Relaxed structures from a DFT study of Be on C's site in SiC (P63mc)

They can include metastable forms and reference structures, such as a clean host or a free molecule. Learned potentials proposed many of the starting structures, and made any amorphous part.

A periodic cell (BeC47Si48, charge -1, net moment 1 μB), relaxed in HSE06:
96
Lattice="0 0 10.0772 9.2335 5.3309 0 0 10.6619 0" pbc="T T T"
Si 4.62 2.669 0.004
Si 0 5.33 0
Si 3.074 5.338 0.004
Si 6.16 5.335 0.003
Si 4.614 7.998 0.002
Si 6.159 10.656 0.002
Si 7.701 13.33 0
C 1.579 2.717 1.887
C 0.001 5.333 1.888
C 6.088 5.328 1.89
Be 9.182 5.308 1.855
C 3.067 5.352 1.888
C 1.536 8.002 1.889
C 4.619 7.995 1.89
C 7.701 7.995 1.891
C 6.156 10.641 1.886
C 3.131 10.673 1.889
C 4.62 13.327 1.89
C 7.656 13.261 1.886
Si 3.086 1.784 2.518
Si 4.587 4.444 2.516
Si 1.546 4.47 2.514
Si 3.077 7.117 2.517
Si 6.161 7.094 2.517
Si 4.635 9.765 2.516
Si 7.698 9.773 2.514
Si 6.142 12.409 2.517
Si 9.222 12.448 2.518
Si 0.064 1.857 2.576
Si 1.631 9.783 2.582
Si 7.593 15.035 2.554
C 3.074 1.775 4.417
C 4.599 4.438 4.412
C 1.538 4.452 4.411
C 3.082 7.105 4.412
C 6.161 7.1 4.415
C 4.626 9.766 4.412
C 7.696 9.776 4.409
C 6.144 12.426 4.413
C 9.23 12.446 4.416
C 0.006 1.81 4.459
C 7.647 4.417 4.461
C 1.57 9.764 4.461
Si -0.001 5.337 5.034
Si 3.074 5.333 5.04
Si 6.137 5.319 5.049
Si 9.22 5.324 5.003
Si 1.547 7.992 5.043
Si 4.622 7.991 5.036
Si 7.694 8.005 5.045
Si 6.158 10.657 5.039
Si 4.614 13.324 5.037
Si 7.676 13.319 5.046
Si 1.544 2.68 5.051
Si 3.095 10.659 5.051
C 1.546 2.68 6.926
C 4.616 2.666 6.928
C 0 5.329 6.924
C 3.074 5.333 6.929
C 6.135 5.331 6.926
C 9.232 5.332 6.902
C 1.548 7.987 6.92
C 4.617 7.997 6.926
C 7.69 8.008 6.922
C 3.095 10.663 6.925
C 6.158 10.659 6.928
C 7.685 13.31 6.923
Si 1.55 0.895 7.53
Si 7.682 6.223 7.526
Si 9.232 14.204 7.524
Si 0.001 3.553 7.562
Si 3.082 3.557 7.565
Si 1.536 6.219 7.564
Si 4.611 6.223 7.566
Si 3.079 8.887 7.557
Si 6.155 8.884 7.564
Si 7.697 11.545 7.564
Si 4.624 11.553 7.565
Si 6.158 14.216 7.558
C 1.571 0.907 9.392
C 7.662 6.236 9.389
C -0.001 8.853 9.387
C 0.004 3.55 9.458
C 3.086 3.564 9.456
C 6.159 3.556 9.453
C 1.538 6.224 9.456
C 4.612 6.223 9.456
C 3.078 8.891 9.453
C 6.156 8.883 9.456
C 7.695 11.545 9.454
C 4.627 11.554 9.456
Si 9.23 5.333 9.96
Si 1.547 2.659 10.073
Si 1.528 8.011 10.073
Si 7.698 7.981 10.075
Si 3.074 10.672 10.074

A periodic cell (BeC47Si48, charge +2, net moment 2 μB), relaxed in HSE06:
96
Lattice="0 0 10.0772 9.2335 5.3309 0 0 10.6619 0" pbc="T T T"
Si 4.613 2.667 0.004
Si 3.068 5.347 0.007
Si 6.134 5.322 0.004
Si 1.517 7.994 0.006
Si 4.609 7.981 0.004
Si 7.677 7.987 0
Si 6.15 10.649 0.006
Si 9.213 10.669 0.004
Si 7.671 13.309 0.004
Be 1.484 0.9 1.259
C 1.55 2.634 1.863
C 4.622 2.669 1.895
C 3.058 5.333 1.895
C 6.164 5.326 1.893
C 7.693 7.944 1.893
C 1.481 8.018 1.898
C 4.585 7.991 1.894
C 6.112 10.631 1.895
C 9.213 10.632 1.894
C 2.985 10.689 1.872
C 7.672 13.28 1.891
Si 1.524 4.447 2.527
Si 4.615 4.449 2.534
Si 3.048 7.114 2.535
Si 6.132 7.092 2.537
Si 4.578 9.754 2.53
Si 7.673 9.751 2.535
Si 6.142 12.413 2.534
Si 9.203 12.41 2.535
Si 3.138 1.816 2.588
Si 9.225 7.155 2.617
Si 1.456 9.742 2.636
Si 7.668 15.03 2.552
C 3.065 1.774 4.443
C 1.521 4.425 4.413
C 4.598 4.436 4.419
C 3.054 7.101 4.42
C 6.134 7.1 4.423
C 4.583 9.77 4.414
C 7.672 9.762 4.419
C 6.136 12.427 4.42
C 9.213 12.425 4.423
C 7.671 15.087 4.44
C 9.217 7.101 4.462
C 1.517 9.763 4.476
Si 3.061 5.324 5.044
Si 6.13 5.324 5.049
Si 4.593 7.988 5.045
Si 9.213 10.649 5.046
Si 6.134 10.654 5.044
Si 1.53 2.667 5.068
Si 4.616 2.667 5.059
Si 9.201 5.316 5.072
Si 1.517 7.967 5.064
Si 7.659 7.998 5.059
Si 3.066 10.657 5.068
Si 7.675 13.306 5.054
C 4.606 2.663 6.938
C 3.062 5.328 6.93
C 6.136 5.324 6.931
C 1.523 7.983 6.941
C 4.601 7.99 6.931
C 7.672 7.994 6.936
C 6.137 10.654 6.931
C 9.217 10.656 6.931
C 7.676 13.315 6.936
C 1.524 2.663 6.952
C 9.215 5.326 6.956
C 3.061 10.656 6.953
Si 7.663 6.22 7.547
Si 1.525 0.887 7.554
Si 3.076 3.559 7.554
Si 6.146 3.55 7.565
Si 1.522 6.208 7.568
Si 4.601 6.215 7.562
Si 3.064 8.867 7.555
Si 6.135 8.881 7.566
Si 9.207 8.888 7.552
Si 4.611 11.55 7.558
Si 7.677 11.539 7.563
Si 9.214 14.195 7.552
C 7.654 6.228 9.438
C 9.206 8.893 9.45
C 9.214 14.191 9.448
C 1.544 0.901 9.49
C 3.087 3.571 9.451
C 6.146 3.55 9.462
C 1.523 6.218 9.467
C 4.605 6.215 9.46
C 3.066 8.864 9.454
C 6.143 8.878 9.465
C 7.678 11.541 9.459
C 4.621 11.553 9.456
Si 1.534 2.757 10.001
Si 9.145 5.298 9.991
Si 3.131 10.619 10.014

A periodic cell (BeC47Si48, charge +1, net moment 1 μB), relaxed in HSE06:
96
Lattice="0 0 10.0772 9.2335 5.3309 0 0 10.6619 0" pbc="T T T"
Si 0.009 5.325 0.003
Si 6.154 5.313 0.005
Si 4.627 7.99 0
Si 4.626 13.322 0.002
Si 7.69 13.306 0
Be 8.912 5.504 1.782
C 1.615 2.751 1.881
C 0.003 5.323 1.893
C 6.123 5.32 1.892
C 3.081 5.37 1.885
C 1.507 8.018 1.877
C 4.622 7.994 1.89
C 7.709 7.97 1.888
C 6.134 10.621 1.885
C 3.068 10.678 1.877
C 7.651 13.223 1.886
C 4.625 13.324 1.891
Si 3.096 1.796 2.525
Si 4.596 4.441 2.528
Si 1.564 4.494 2.525
Si 3.087 7.126 2.523
Si 6.161 7.087 2.537
Si 1.588 9.767 2.549
Si 4.614 9.755 2.522
Si 7.695 9.773 2.53
Si 6.129 12.385 2.525
Si 9.215 12.423 2.527
Si 0.124 1.98 2.608
Si 7.565 14.927 2.597
C 3.078 1.78 4.416
C 4.606 4.439 4.418
C 1.543 4.453 4.416
C 3.079 7.113 4.411
C 6.162 7.098 4.425
C 1.526 9.782 4.414
C 4.612 9.767 4.41
C 7.693 9.773 4.418
C 6.147 12.423 4.416
C 9.228 12.435 4.418
C 0.015 1.81 4.461
C 7.662 15.07 4.469
Si 0.002 5.329 5.045
Si 3.078 5.337 5.044
Si 9.213 5.333 5.025
Si 1.536 7.987 5.031
Si 4.619 7.994 5.042
Si 3.086 10.668 5.032
Si 6.151 10.654 5.044
Si 4.62 13.324 5.044
Si 1.562 2.687 5.062
Si 6.139 5.321 5.055
Si 7.69 8.006 5.053
Si 7.682 13.297 5.061
C 1.556 2.68 6.933
C 0.005 5.325 6.931
C 3.085 5.333 6.929
C 6.152 5.324 6.938
C 1.548 7.992 6.914
C 4.623 7.991 6.928
C 7.699 7.995 6.936
C 6.16 10.65 6.93
C 0.005 10.658 6.922
C 3.09 10.655 6.912
C 4.625 13.323 6.929
C 7.691 13.304 6.935
Si 7.69 6.218 7.532
Si 0.003 8.857 7.517
Si 3.086 8.881 7.55
Si 1.568 11.562 7.511
Si 0.01 3.553 7.56
Si 3.097 3.56 7.564
Si 1.545 6.214 7.557
Si 4.621 6.219 7.565
Si 6.159 8.878 7.564
Si 4.629 11.546 7.555
Si 7.698 11.533 7.566
Si 6.162 14.207 7.564
C 0.01 8.84 9.412
C 3.088 8.882 9.449
C 1.592 11.57 9.401
C 0.015 3.548 9.455
C 3.098 3.56 9.454
C 1.548 6.214 9.453
C 4.628 6.218 9.455
C 7.695 6.216 9.451
C 6.168 8.872 9.457
C 4.632 11.546 9.451
C 7.703 11.532 9.457
C 6.167 14.208 9.457
Si 0.06 10.638 9.8
Si 1.56 2.681 10.069
Si 3.089 5.336 10.076
Si 1.551 7.987 10.061
Si 7.714 7.996 10.074
Si 6.162 10.647 10.076
Si 3.099 10.659 10.06

A periodic cell (BeC47Si48, charge +4), relaxed in DD-RSH-CAM:
96
Lattice="0 0 10.0772 9.2335 5.3309 0 0 10.6619 0" pbc="T T T"
Si 4.604 2.662 0.002
Si 4.614 7.979 0.002
Si 9.214 10.673 0.001
Be 1.521 0.879 1.27
C 1.532 2.605 1.869
C 4.616 2.67 1.896
C 3.051 5.319 1.889
C 6.141 5.341 1.885
C 1.506 7.979 1.884
C 4.587 7.992 1.894
C 7.659 7.982 1.883
C 6.124 10.649 1.888
C 9.212 10.644 1.893
C 3.018 10.693 1.87
C 7.692 13.314 1.886
Si 4.582 4.437 2.548
Si 1.517 4.461 2.543
Si 3.069 7.088 2.545
Si 6.121 7.111 2.547
Si 4.615 9.751 2.543
Si 7.669 9.782 2.543
Si 6.128 12.417 2.548
Si 9.216 12.413 2.548
Si 3.142 1.819 2.608
Si 7.461 4.31 2.623
Si 9.168 7.272 2.627
Si 1.639 9.643 2.625
C 1.519 4.424 4.421
C 4.598 4.437 4.427
C 7.673 4.434 4.433
C 3.056 7.099 4.425
C 6.132 7.105 4.426
C 9.214 7.099 4.445
C 1.518 9.767 4.446
C 4.588 9.771 4.421
C 7.673 9.764 4.423
C 6.138 12.431 4.427
C 9.216 12.426 4.427
C 3.068 1.774 4.454
Si 1.537 2.669 5.069
Si 4.618 2.669 5.07
Si 3.059 5.324 5.053
Si 6.114 5.343 5.062
Si 9.212 5.322 5.055
Si 1.519 7.959 5.063
Si 4.591 7.989 5.054
Si 7.649 8.003 5.063
Si 9.211 10.649 5.053
Si 3.077 10.662 5.07
Si 6.138 10.654 5.053
Si 7.681 13.29 5.062
C 4.605 2.662 6.944
C 3.06 5.325 6.934
C 6.137 5.324 6.939
C 9.216 5.325 6.948
C 1.524 7.986 6.94
C 4.6 7.99 6.934
C 7.675 7.993 6.939
C 6.139 10.654 6.934
C 9.217 10.655 6.933
C 7.675 13.32 6.939
C 1.522 2.66 6.957
C 3.062 10.655 6.958
Si 1.532 0.888 7.528
Si 7.658 6.225 7.534
Si 9.217 14.187 7.533
Si 6.14 3.548 7.566
Si 3.076 3.559 7.557
Si 1.522 6.205 7.564
Si 4.595 6.216 7.562
Si 3.067 8.864 7.555
Si 6.132 8.882 7.565
Si 9.207 8.891 7.554
Si 7.678 11.538 7.562
Si 4.618 11.551 7.557
C 1.536 0.891 9.524
C 6.139 3.548 9.463
C 3.079 3.563 9.455
C 1.524 6.216 9.461
C 4.605 6.214 9.46
C 7.658 6.225 9.463
C 3.07 8.86 9.452
C 6.141 8.878 9.462
C 9.204 8.896 9.452
C 7.681 11.548 9.461
C 4.622 11.553 9.455
C 9.217 14.186 9.462
Si 9.171 5.298 9.8
Si 1.522 2.763 10.007
Si 3.151 10.605 10.007
Si 3.065 5.341 10.075
Si 6.12 5.313 10.069
Si 1.535 7.98 10.072
Si 7.675 8.007 10.07
Si 6.154 10.651 10.074
Si 7.658 13.311 10.07

A periodic cell (BeC47Si48, charge +3, net moment 1 μB), relaxed in DD-RSH-CAM:
96
Lattice="0 0 10.0772 9.2335 5.3309 0 0 10.6619 0" pbc="T T T"
Si 4.61 2.665 0.006
Si 3.073 5.349 0.003
Si 6.135 5.315 0.014
Si 1.53 7.985 0.002
Si 4.614 7.981 0.004
Si 6.153 10.652 0.003
Si 9.215 10.673 0.004
Si 7.663 13.314 0.015
Be 1.517 0.926 1.234
C 1.55 2.635 1.861
C 3.065 5.324 1.892
C 6.17 5.324 1.901
C 1.495 7.971 1.888
C 4.584 7.988 1.894
C 7.659 7.98 1.879
C 6.106 10.639 1.892
C 9.211 10.632 1.893
C 2.975 10.685 1.873
C 4.616 13.326 1.897
C 7.671 13.275 1.899
Si 4.613 4.438 2.546
Si 1.525 4.459 2.535
Si 3.062 7.093 2.542
Si 6.126 7.093 2.542
Si 4.589 9.746 2.538
Si 7.662 9.772 2.54
Si 6.132 12.413 2.546
Si 9.201 12.401 2.542
Si 3.138 1.817 2.598
Si 9.186 7.245 2.575
Si 1.509 9.66 2.61
Si 7.623 14.995 2.617
C 3.066 1.772 4.447
C 1.516 4.423 4.416
C 4.595 4.433 4.429
C 3.05 7.097 4.425
C 6.129 7.096 4.425
C 9.213 7.084 4.418
C 1.504 9.764 4.449
C 4.58 9.766 4.418
C 7.668 9.76 4.422
C 6.134 12.424 4.43
C 9.208 12.422 4.427
C 7.658 15.079 4.475
Si 3.058 5.322 5.049
Si 4.589 7.984 5.05
Si 7.651 7.992 5.049
Si 9.208 10.647 5.049
Si 6.131 10.651 5.05
Si 1.529 2.662 5.054
Si 4.616 2.666 5.066
Si 6.118 5.326 5.065
Si 9.195 5.311 5.063
Si 1.51 7.962 5.062
Si 3.064 10.656 5.059
Si 7.672 13.295 5.072
C 1.522 2.663 6.943
C 4.606 2.662 6.943
C 3.059 5.33 6.933
C 6.135 5.325 6.947
C 1.518 7.989 6.945
C 4.599 7.989 6.933
C 7.677 7.989 6.932
C 3.061 10.654 6.948
C 6.139 10.652 6.933
C 9.215 10.655 6.932
C 9.218 5.331 6.955
C 7.678 13.316 6.954
Si 1.534 0.892 7.53
Si 3.077 3.562 7.55
Si 7.663 6.221 7.544
Si 9.208 8.89 7.548
Si 6.142 3.549 7.574
Si 1.521 6.208 7.565
Si 4.599 6.216 7.568
Si 3.065 8.866 7.554
Si 6.134 8.88 7.56
Si 4.615 11.549 7.555
Si 7.678 11.538 7.568
Si 9.215 14.201 7.553
C 3.09 3.575 9.447
C 9.207 8.898 9.446
C 1.56 0.912 9.488
C 6.144 3.55 9.469
C 1.525 6.219 9.463
C 4.613 6.217 9.466
C 7.666 6.231 9.466
C 3.069 8.863 9.453
C 6.143 8.881 9.457
C 7.683 11.549 9.465
C 4.624 11.554 9.455
C 9.22 14.213 9.487
Si 9.195 5.339 9.875
Si 1.537 2.778 9.996
Si 3.147 10.612 10.011
Si 7.675 8.008 10.07

A periodic cell (BeC47Si48, charge +2), relaxed in DD-RSH-CAM:
96
Lattice="0 0 10.0772 9.2335 5.3309 0 0 10.6619 0" pbc="T T T"
Si 4.604 2.662 0.003
Si 3.046 5.336 0.002
Si 4.597 7.975 0
Si 6.14 10.636 0.002
Si 9.201 10.662 0.001
Si 8.947 5.168 0.116
Be 1.546 0.898 1.36
C 1.573 2.656 1.889
C 4.636 2.68 1.893
C 3.045 5.338 1.892
C 6.085 5.342 1.865
C 7.705 7.94 1.893
C 1.492 8.042 1.893
C 4.59 8 1.893
C 6.137 10.632 1.893
C 9.223 10.643 1.893
C 3.08 10.703 1.888
C 7.665 13.264 1.866
Si 7.659 4.424 2.308
Si 1.529 4.46 2.541
Si 4.593 4.458 2.53
Si 3.058 7.115 2.536
Si 6.132 7.095 2.527
Si 4.621 9.76 2.54
Si 7.69 9.758 2.536
Si 6.153 12.415 2.53
Si 9.207 12.43 2.528
Si 3.174 1.837 2.609
Si 0.023 1.874 2.646
Si 1.628 9.752 2.646
C 7.724 4.463 4.302
C 1.532 4.427 4.427
C 4.609 4.441 4.415
C 3.062 7.106 4.421
C 6.141 7.111 4.413
C 4.595 9.779 4.426
C 7.682 9.767 4.421
C 6.146 12.437 4.415
C 9.225 12.431 4.414
C 0.002 1.787 4.477
C 3.077 1.781 4.461
C 1.543 9.777 4.476
Si 3.072 5.327 5.045
Si 6.163 5.328 5.001
Si 9.215 5.325 5.048
Si 4.601 7.994 5.045
Si 6.145 10.662 5.045
Si 9.221 10.655 5.044
Si 7.692 13.34 5
Si 1.543 2.67 5.096
Si 4.629 2.676 5.063
Si 1.526 7.973 5.06
Si 7.664 8.003 5.062
Si 3.079 10.668 5.095
C 4.605 2.662 6.94
C 3.055 5.321 6.928
C 6.142 5.319 6.901
C 9.204 5.318 6.946
C 1.519 7.985 6.937
C 4.597 7.991 6.928
C 7.672 7.991 6.939
C 6.132 10.652 6.928
C 9.215 10.654 6.927
C 7.673 13.327 6.9
C 1.521 2.643 6.988
C 3.047 10.662 6.987
Si 4.597 6.21 7.541
Si 7.673 11.543 7.542
Si 9.205 14.195 7.55
Si 1.486 0.861 7.612
Si 3.072 3.552 7.566
Si 6.145 3.552 7.551
Si 1.518 6.209 7.565
Si 7.66 6.21 7.55
Si 3.06 8.864 7.561
Si 6.133 8.876 7.565
Si 9.205 8.885 7.562
Si 4.609 11.551 7.566
C 4.571 6.211 9.436
C 7.62 6.218 9.438
C 7.66 11.519 9.436
C 9.192 14.156 9.437
C 6.135 3.546 9.452
C 3.067 3.55 9.46
C 1.508 6.212 9.464
C 3.055 8.861 9.458
C 6.131 8.867 9.464
C 9.198 8.883 9.458
C 4.605 11.548 9.46
C 1.45 0.841 9.616
Si 1.512 2.728 10.032
Si 3.114 10.613 10.031
Si 6.085 5.329 10.061
Si 1.504 7.99 10.075
Si 7.669 7.976 10.076
Si 7.654 13.272 10.061

A periodic cell (BeC47Si48, charge +1, net moment 3 μB), relaxed in DD-RSH-CAM:
96
Lattice="0 0 10.0772 9.2335 5.3309 0 0 10.6619 0" pbc="T T T"
Si 0.001 5.331 0
Si 4.62 7.993 0
Si 4.616 13.325 0
C 1.563 2.696 1.884
C 0.001 5.332 1.89
C 3.076 5.331 1.882
C 6.116 5.334 1.882
C 1.554 7.956 1.883
C 4.62 7.992 1.89
C 7.668 8.026 1.882
Be 0.006 10.661 1.856
C 3.119 10.665 1.884
C 6.157 10.655 1.882
C 4.615 13.323 1.89
C 7.68 13.288 1.883
Si 4.59 4.432 2.524
Si 1.547 4.47 2.523
Si 0 7.101 2.529
Si 3.099 7.085 2.523
Si 6.152 7.107 2.528
Si 4.646 9.763 2.522
Si 7.689 9.798 2.524
Si 3.08 12.439 2.53
Si 6.135 12.416 2.524
Si 9.232 7.301 2.588
Si 1.71 9.672 2.588
Si 7.527 15.005 2.588
C 0.001 1.801 4.448
C 1.54 4.449 4.414
C 4.61 4.438 4.414
C 0 7.108 4.419
C 3.083 7.103 4.413
C 6.158 7.104 4.418
C 1.563 9.759 4.448
C 4.624 9.767 4.413
C 7.693 9.777 4.414
C 3.077 12.436 4.42
C 6.15 12.432 4.414
C 7.672 15.089 4.446
Si 1.554 2.68 5.049
Si 0 5.329 5.042
Si 3.079 5.33 5.044
Si 6.137 5.332 5.05
Si 4.619 7.994 5.043
Si 7.683 8.009 5.05
Si 0.002 10.66 5.019
Si 3.1 10.664 5.05
Si 6.156 10.659 5.044
Si 4.618 13.326 5.043
Si 1.547 7.976 5.05
Si 7.688 13.306 5.05
C 1.546 2.674 6.927
C 0.001 5.329 6.928
C 3.078 5.33 6.929
C 6.147 5.328 6.927
C 1.546 7.986 6.927
C 4.617 7.995 6.928
C 7.692 8.004 6.927
C 0.003 10.66 6.915
C 3.091 10.659 6.927
C 6.156 10.659 6.929
C 4.618 13.325 6.929
C 7.69 13.316 6.927
Si 7.681 6.227 7.52
Si 0.002 8.864 7.521
Si 1.559 11.559 7.522
Si 0.003 3.555 7.557
Si 3.086 3.557 7.562
Si 1.54 6.212 7.562
Si 4.613 6.221 7.561
Si 3.082 8.882 7.558
Si 6.152 8.885 7.561
Si 7.696 11.541 7.561
Si 4.625 11.552 7.562
Si 6.155 14.213 7.556
C 7.67 6.233 9.418
C 0.001 8.852 9.419
C 1.571 11.567 9.42
C 0.003 3.554 9.452
C 3.084 3.556 9.454
C 1.541 6.215 9.454
C 4.617 6.22 9.453
C 3.082 8.883 9.453
C 6.155 8.883 9.452
C 7.696 11.544 9.454
C 4.623 11.551 9.455
C 6.157 14.213 9.452
Si 0.002 10.661 9.825
Si 1.542 2.676 10.069
Si 3.079 5.331 10.073
Si 6.147 5.324 10.067
Si 1.549 7.989 10.067
Si 7.695 8.005 10.067
Si 3.09 10.655 10.069
Si 6.157 10.657 10.073
Si 7.687 13.318 10.068

A periodic cell (BeC47Si48, net moment 2 μB), relaxed in DD-RSH-CAM:
96
Lattice="0 0 10.0772 9.2335 5.3309 0 0 10.6619 0" pbc="T T T"
Si 4.62 2.668 0.003
Si 0.002 5.334 0.003
Si 3.08 5.338 0
Si 6.152 5.328 0.009
Si 4.62 7.997 0.002
Si 6.159 10.661 0
Si 7.689 13.325 0.01
C 1.581 2.725 1.878
C 4.612 2.663 1.89
C 3.067 5.343 1.885
C 6.083 5.325 1.892
Be 9.164 5.303 1.902
C 1.545 7.975 1.884
C 4.62 7.993 1.891
C 7.68 8.016 1.881
C 6.151 10.644 1.885
C 3.135 10.668 1.881
C 9.231 10.665 1.891
C 7.649 13.254 1.892
Si 3.082 1.782 2.52
Si 0.04 1.927 2.541
Si 4.582 4.44 2.521
Si 1.545 4.477 2.518
Si 3.089 7.099 2.52
Si 6.156 7.091 2.523
Si 4.642 9.761 2.519
Si 7.69 9.787 2.519
Si 6.131 12.405 2.521
Si 9.217 12.442 2.525
Si 1.679 9.725 2.553
Si 7.557 15.011 2.573
C 0.002 1.795 4.428
C 3.073 1.775 4.415
C 4.6 4.439 4.416
C 1.535 4.45 4.412
C 3.079 7.105 4.413
C 6.157 7.1 4.418
C 1.554 9.765 4.434
C 4.62 9.767 4.412
C 7.691 9.777 4.412
C 6.142 12.427 4.417
C 9.226 12.442 4.42
C 7.648 15.076 4.471
Si 1.544 2.677 5.039
Si 4.613 2.664 5.039
Si 3.073 5.332 5.042
Si 9.215 5.322 5.007
Si 1.54 7.986 5.041
Si 4.619 7.993 5.038
Si 7.689 8.002 5.038
Si 3.09 10.662 5.04
Si 6.154 10.658 5.042
Si 9.23 10.664 5.04
Si 6.134 5.322 5.053
Si 7.676 13.312 5.056
C 0.001 0.001 6.913
C 1.544 2.677 6.919
C 4.618 2.667 6.927
C 0 5.331 6.928
C 3.077 5.334 6.929
C 6.143 5.332 6.935
C 1.543 7.992 6.925
C 4.617 7.996 6.927
C 7.693 8.002 6.923
C 3.09 10.661 6.92
C 6.157 10.66 6.929
C 7.689 13.315 6.937
Si 1.557 0.899 7.52
Si 7.685 6.224 7.533
Si 0 8.875 7.535
Si 0.002 3.555 7.554
Si 3.084 3.559 7.559
Si 6.157 3.554 7.564
Si 1.539 6.217 7.56
Si 4.614 6.223 7.566
Si 3.081 8.886 7.555
Si 6.154 8.886 7.559
Si 7.696 11.545 7.567
Si 4.624 11.554 7.559
C 1.582 0.915 9.404
C 3.089 3.564 9.45
C 7.681 6.233 9.43
C 0.005 8.869 9.434
C 0.006 3.557 9.451
C 6.16 3.556 9.457
C 1.541 6.221 9.453
C 4.618 6.225 9.456
C 3.083 8.889 9.452
C 6.157 8.887 9.451
C 7.699 11.548 9.457
C 4.628 11.555 9.45
Si 0.031 0.023 9.9
Si 1.551 2.68 10.068
Si 1.546 7.997 10.073
Si 7.697 8.003 10.071
Si 3.093 10.666 10.068

A periodic cell (BeC47Si48, charge -2), relaxed in DD-RSH-CAM:
96
Lattice="0 0 10.0772 9.2335 5.3309 0 0 10.6619 0" pbc="T T T"
Si 1.539 2.653 0.008
Si 4.618 2.667 0.008
Si 0 5.329 0.007
Si 3.078 5.33 0.008
Si 6.165 5.338 0.008
Si 1.529 8.001 0.008
Si 4.614 7.998 0.007
Si 7.693 7.986 0.008
Si 3.067 10.669 0.008
Si 6.155 10.663 0.008
Si 7.706 13.333 0.007
Be 0.001 0.001 1.902
C 1.563 2.718 1.89
C 4.609 2.661 1.892
C -0.001 5.337 1.892
C 3.077 5.329 1.888
C 6.093 5.329 1.891
C 1.574 7.94 1.89
C 4.621 7.993 1.892
C 7.662 8.056 1.89
C 3.136 10.657 1.89
C 6.154 10.663 1.888
C 7.662 13.277 1.89
Si 3.061 1.768 2.513
Si 4.593 4.438 2.513
Si 7.633 4.409 2.534
Si 1.544 4.46 2.512
Si 3.092 7.089 2.513
Si 6.165 7.101 2.513
Si 9.225 7.178 2.536
Si 1.596 9.733 2.535
Si 4.635 9.77 2.512
Si 7.685 9.796 2.514
Si 6.14 12.422 2.512
Si 9.232 12.452 2.513
C 3.069 1.772 4.416
C 4.604 4.437 4.411
C 1.54 4.456 4.411
C -0.001 7.116 4.415
C 3.089 7.1 4.411
C 6.162 7.104 4.416
C 4.628 9.768 4.411
C 7.693 9.787 4.412
C 6.144 12.432 4.41
C 7.656 4.42 4.452
C 9.232 7.152 4.454
C 1.576 9.751 4.454
Si -0.001 0 4.978
Si 1.532 2.68 5.042
Si 4.61 2.662 5.034
Si 0 5.339 5.034
Si 3.078 5.331 5.039
Si 6.146 5.319 5.041
Si 1.554 7.993 5.042
Si 4.624 7.993 5.034
Si 7.699 8.011 5.042
Si 3.087 10.65 5.042
Si 6.156 10.662 5.04
Si 7.68 13.325 5.041
C -0.001 0 6.896
C 1.545 2.678 6.923
C 4.616 2.665 6.926
C 0 5.331 6.926
C 3.078 5.33 6.929
C 6.14 5.331 6.923
C 1.547 7.983 6.922
C 4.617 7.996 6.926
C 7.687 8.01 6.923
C 3.092 10.661 6.923
C 6.155 10.662 6.93
C 7.687 13.314 6.922
Si 1.546 0.892 7.534
Si 7.688 6.224 7.533
Si 0.001 8.877 7.532
Si 0 3.551 7.559
Si 3.08 3.554 7.566
Si 6.159 3.555 7.559
Si 1.539 6.218 7.565
Si 4.616 6.221 7.566
Si 3.076 8.886 7.559
Si 6.154 8.886 7.566
Si 7.696 11.549 7.566
Si 4.618 11.552 7.566
C 1.564 0.903 9.398
C 7.67 6.236 9.397
C 0.003 8.855 9.396
C 0.001 3.552 9.455
C 3.082 3.557 9.456
C 6.159 3.556 9.455
C 1.541 6.214 9.455
C 4.613 6.222 9.455
C 3.077 8.887 9.454
C 6.152 8.889 9.455
C 7.695 11.546 9.455
C 4.622 11.553 9.455
Si 9.232 5.33 10.024

A periodic cell (BeC47Si48, charge -1, net moment 1 μB), relaxed in DD-RSH-CAM:
96
Lattice="0 0 10.0772 9.2335 5.3309 0 0 10.6619 0" pbc="T T T"
Si 4.62 2.669 0.003
Si 0 5.33 0
Si 3.074 5.338 0.004
Si 6.16 5.334 0.003
Si 4.614 7.998 0.002
Si 6.159 10.656 0.002
Si 7.701 13.331 0
C 1.579 2.717 1.887
C 0.001 5.333 1.888
C 6.087 5.329 1.89
Be 9.182 5.308 1.856
C 3.067 5.351 1.888
C 1.536 8 1.888
C 4.619 7.995 1.89
C 7.699 7.997 1.89
C 6.155 10.641 1.886
C 3.131 10.673 1.888
C 4.62 13.327 1.89
C 7.657 13.261 1.886
Si 3.086 1.784 2.519
Si 4.587 4.444 2.516
Si 1.546 4.47 2.514
Si 3.078 7.116 2.517
Si 6.161 7.094 2.518
Si 4.635 9.765 2.515
Si 7.697 9.774 2.514
Si 6.143 12.409 2.517
Si 9.221 12.447 2.519
Si 0.063 1.859 2.576
Si 1.633 9.78 2.582
Si 7.592 15.034 2.554
C 3.074 1.775 4.418
C 4.599 4.438 4.412
C 1.538 4.452 4.41
C 3.082 7.105 4.412
C 6.161 7.1 4.416
C 4.626 9.766 4.412
C 7.695 9.776 4.409
C 6.144 12.426 4.413
C 9.23 12.446 4.417
C 0.006 1.811 4.459
C 7.647 4.417 4.462
C 1.571 9.764 4.461
Si -0.001 5.337 5.034
Si 3.074 5.333 5.04
Si 6.137 5.318 5.049
Si 9.221 5.324 5.002
Si 1.547 7.992 5.043
Si 4.622 7.991 5.036
Si 7.694 8.005 5.045
Si 6.158 10.657 5.039
Si 4.614 13.324 5.037
Si 7.676 13.319 5.046
Si 1.544 2.68 5.051
Si 3.096 10.659 5.051
C 1.546 2.68 6.926
C 4.616 2.666 6.928
C 0 5.329 6.924
C 3.074 5.333 6.929
C 6.135 5.331 6.926
C 9.232 5.332 6.902
C 1.548 7.986 6.92
C 4.617 7.997 6.926
C 7.69 8.008 6.922
C 3.095 10.663 6.925
C 6.158 10.659 6.928
C 7.685 13.31 6.923
Si 1.551 0.895 7.53
Si 7.682 6.223 7.526
Si 9.232 14.204 7.524
Si 0.001 3.553 7.561
Si 3.082 3.557 7.566
Si 1.536 6.219 7.564
Si 4.611 6.223 7.566
Si 3.079 8.887 7.557
Si 6.155 8.884 7.565
Si 7.697 11.545 7.565
Si 4.624 11.553 7.565
Si 6.158 14.216 7.558
C 1.571 0.907 9.392
C 7.661 6.236 9.389
C 0 8.852 9.387
C 0.004 3.55 9.458
C 3.086 3.564 9.456
C 6.159 3.556 9.453
C 1.538 6.223 9.456
C 4.612 6.223 9.456
C 3.078 8.891 9.453
C 6.156 8.883 9.456
C 7.695 11.545 9.454
C 4.627 11.554 9.457
Si 9.23 5.333 9.958
Si 1.547 2.659 10.073
Si 1.528 8.011 10.072
Si 7.698 7.981 10.075
Si 3.075 10.672 10.073
